Relaxed crystal structures

Zn2SnO4 (P4122), relaxed in r2SCAN+rVV10:
{"group": "P4_122", "cell": {"a": 6.115, "c": 8.589}, "sites": [["Zn", "4a", 0, 0.2248, 0], ["Sn", "4b", 0.5, 0.2334, 0], ["Zn", "4c", 0.254, 0.254, 0.375], ["O", "8d", 0.9905, 0.7449, 0.2562], ["O", "8d", 0.5226, 0.257, 0.2405]]}

PbZn8Sn3O16 (P2), relaxed in r2SCAN+rVV10:
{"group": "P2", "cell": {"a": 6.145, "b": 6.14, "c": 8.633, "beta": 89.78}, "sites": [["Zn", "1a", 0, 0.225, 0], ["Zn", "1b", 0, 0.7699, 0.5], ["Zn", "2e", 0.781, -0.0024, 0.2533], ["Pb", "1c", 0.5, 0.2222, 0], ["Sn", "1d", 0.5, 0.7636, 0.5], ["Sn", "2e", 0.7676, 0.4976, 0.2513], ["Zn", "2e", 0.2538, 0.2514, 0.378], ["Zn", "2e", 0.7479, 0.7391, 0.8724], ["O", "2e", 0.9912, 0.7409, 0.2596], ["O", "2e", 0.0071, 0.2536, 0.7551], ["O", "2e", 0.2545, 0.9855, 0.5056], ["O", "2e", 0.7585, -0.0047, 0.0098], ["O", "2e", 0.5283, 0.2527, 0.2506], ["O", "2e", 0.4779, 0.7388, 0.7402], ["O", "2e", 0.7429, 0.5209, 0.4906], ["O", "2e", 0.2474, 0.4782, 0.9883]]}

PbZn2O4 (P4122), relaxed in r2SCAN+rVV10:
{"group": "P4_122", "cell": {"a": 6.225, "c": 8.763}, "sites": [["Zn", "4a", 0, 0.2201, 0], ["Pb", "4b", 0.5, 0.2246, 0], ["Zn", "4c", 0.2543, 0.2543, 0.375], ["O", "8d", 1.0015, 0.7566, 0.2611], ["O", "8d", 0.5241, 0.2467, 0.2487]]}

K2Zn6O7 (P42/mnm), relaxed in r2SCAN+rVV10:
{"group": "P4_2/mnm", "cell": {"a": 10.773, "c": 3.305}, "sites": [["K", "4f", 0.3577, 0.3577, 0], ["Zn", "4f", 0.1217, 0.1217, 0], ["Zn", "8i", 0.1517, 0.5873, 0], ["O", "2a", 0, 0, 0], ["O", "4g", 0.3064, 0.6936, 0], ["O", "8i", 0.0039, 0.6888, 0]]}

Rb2Zn6O7 (Pnnm), relaxed in r2SCAN+rVV10:
{"group": "Pnnm", "cell": {"a": 10.815, "b": 10.934, "c": 3.359}, "sites": [["Rb", "4g", 0.3657, 0.3439, 0], ["Zn", "4g", 0.1361, 0.1047, 0], ["Zn", "4g", 0.146, 0.5751, 0], ["Zn", "4g", 0.5961, 0.1575, 0], ["O", "2a", 0, 0, 0], ["O", "4g", 0.3068, 0.6855, 0], ["O", "4g", -0.004, 0.6678, 0], ["O", "4g", 0.6957, 1.0059, 0]]}

Rb2CdZn5O7 (Pmn21), relaxed in r2SCAN+rVV10:
{"group": "Pmn2_1", "cell": {"a": 3.391, "b": 11.112, "c": 10.969}, "sites": [["Rb", "2a", 0, 0.0904, 0.3439], ["Rb", "2a", 0, 0.4117, 0.5939], ["Zn", "2a", 0, 0.8426, 0.1101], ["Zn", "2a", 0, 0.6531, 0.8279], ["Zn", "2a", 0, 0.9202, 0.5728], ["Zn", "2a", 0, 0.5825, 0.3564], ["Cd", "2a", 0, 0.3073, 0.0947], ["Zn", "2a", 0, 0.1803, 0.8241], ["O", "2a", 0, 0.7475, -0.0293], ["O", "2a", 0, 0.0746, 0.6621], ["O", "2a", 0, 0.427, 0.2712], ["O", "2a", 0, 0.7807, 0.6832], ["O", "2a", 0, 0.7414, 0.2733], ["O", "2a", 0, 0.4274, 0.9453], ["O", "2a", 0, 0.0966, 0.9783]]}

Cs2CdZn5O7 (Pmn21), relaxed in r2SCAN+rVV10:
{"group": "Pmn2_1", "cell": {"a": 3.478, "b": 11.198, "c": 11.184}, "sites": [["Cs", "2a", 0, 0.0745, 0.3439], ["Cs", "2a", 0, 0.4125, 0.5906], ["Zn", "2a", 0, 0.8479, 0.1133], ["Zn", "2a", 0, 0.6624, 0.8298], ["Zn", "2a", 0, 0.9139, 0.5746], ["Zn", "2a", 0, 0.5812, 0.3515], ["Cd", "2a", 0, 0.3092, 0.1023], ["Zn", "2a", 0, 0.2092, 0.8411], ["O", "2a", 0, 0.7497, 0.9739], ["O", "2a", 0, 0.0714, 0.6478], ["O", "2a", 0, 0.4218, 0.2834], ["O", "2a", 0, 0.7738, 0.6849], ["O", "2a", 0, 0.7437, 0.2699], ["O", "2a", 0, 0.397, 0.9316], ["O", "2a", 0, 0.1161, 0.9873]]}

BaZn2O3 (Cmc21), relaxed in r2SCAN+rVV10:
{"group": "Cmc2_1", "cell": {"a": 10.504, "b": 6.023, "c": 5.576}, "sites": [["Ba", "4a", 0, 0.2892, 0.99], ["Zn", "8b", 0.1788, 0.8281, -0.0017], ["O", "8b", 0.2128, 0.8869, 0.3377], ["O", "4a", 0, 0.2675, 0.4755]]}

K3NaZn12O14 (Pm), relaxed in r2SCAN+rVV10:
{"group": "Pm", "cell": {"a": 10.761, "b": 3.28, "c": 10.795, "beta": 89.77}, "sites": [["Na", "1a", 0.3855, 0, 0.3667], ["K", "1a", 0.6326, 0, 0.6466], ["K", "1b", 0.1368, 0.5, 0.8495], ["K", "1b", 0.8655, 0.5, 0.152], ["Zn", "1a", 0.1324, 0, 0.1086], ["Zn", "1a", 0.8675, 0, 0.8906], ["Zn", "1b", 0.3661, 0.5, 0.6085], ["Zn", "1b", 0.6312, 0.5, 0.3864], ["Zn", "1a", 0.1494, 0, 0.5775], ["Zn", "1a", 0.852, 0, 0.422], ["Zn", "1b", 0.3523, 0.5, 0.0875], ["Zn", "1b", 0.6469, 0.5, 0.9192], ["Zn", "1a", 0.5905, 0, 0.159], ["Zn", "1a", 0.4071, 0, 0.8442], ["Zn", "1b", 0.9062, 0.5, 0.656], ["Zn", "1b", 0.0974, 0.5, 0.3438], ["O", "1a", -0.0002, 0, -0.0007], ["O", "1b", 0.4917, 0.5, 0.4891], ["O", "1a", 0.3032, 0, 0.6913], ["O", "1a", 0.6994, 0, 0.3088], ["O", "1b", 0.1943, 0.5, 0.1885], ["O", "1b", 0.8031, 0.5, 0.8104], ["O", "1a", 0.0025, 0, 0.6771], ["O", "1a", 0.9996, 0, 0.3246], ["O", "1b", 0.4953, 0.5, 0.1924], ["O", "1b", 0.503, 0.5, 0.8165], ["O", "1a", 0.6922, 0, 0.0095], ["O", "1a", 0.3079, 0, 0.9949], ["O", "1b", 0.7997, 0.5, 0.51], ["O", "1b", 0.2021, 0.5, 0.4905]]}

K3NaZn12O14 (Pm), relaxed in r2SCAN+rVV10:
{"group": "Pm", "cell": {"a": 10.665, "b": 3.333, "c": 10.857, "beta": 90.37}, "sites": [["Na", "1b", 0.3846, 0.5, 0.0454], ["K", "1a", 0.6181, 0, 0.6417], ["K", "1b", 0.1295, 0.5, 0.8495], ["K", "1b", 0.8716, 0.5, 0.164], ["Zn", "1a", 0.1663, 0, 0.1002], ["Zn", "1a", 0.8738, 0, 0.9123], ["Zn", "1b", 0.354, 0.5, 0.5897], ["Zn", "1b", 0.633, 0.5, 0.3796], ["Zn", "1a", 0.14, 0, 0.5715], ["Zn", "1a", 0.8517, 0, 0.4386], ["Zn", "1b", 0.3681, 0.5, 0.3156], ["Zn", "1b", 0.6515, 0.5, 0.9192], ["Zn", "1a", 0.6017, 0, 0.1644], ["Zn", "1a", 0.3992, 0, 0.8325], ["Zn", "1b", 0.9004, 0.5, 0.6665], ["Zn", "1b", 0.092, 0.5, 0.3389], ["O", "1a", 1.0053, 0, 1.0257], ["O", "1b", 0.4719, 0.5, 0.4586], ["O", "1a", 0.3106, 0, 0.673], ["O", "1a", 0.7078, 0, 0.3162], ["O", "1b", 0.2234, 0.5, 0.2086], ["O", "1b", 0.8161, 0.5, 0.8283], ["O", "1a", -0.0039, 0, 0.6743], ["O", "1a", 0.998, 0, 0.3388], ["O", "1b", 0.5139, 0.5, 0.2009], ["O", "1b", 0.5029, 0.5, 0.8207], ["O", "1a", 0.6933, 0, 0.0114], ["O", "1a", 0.2851, 0, 0.9658], ["O", "1b", 0.7884, 0.5, 0.5211], ["O", "1b", 0.1904, 0.5, 0.4909]]}
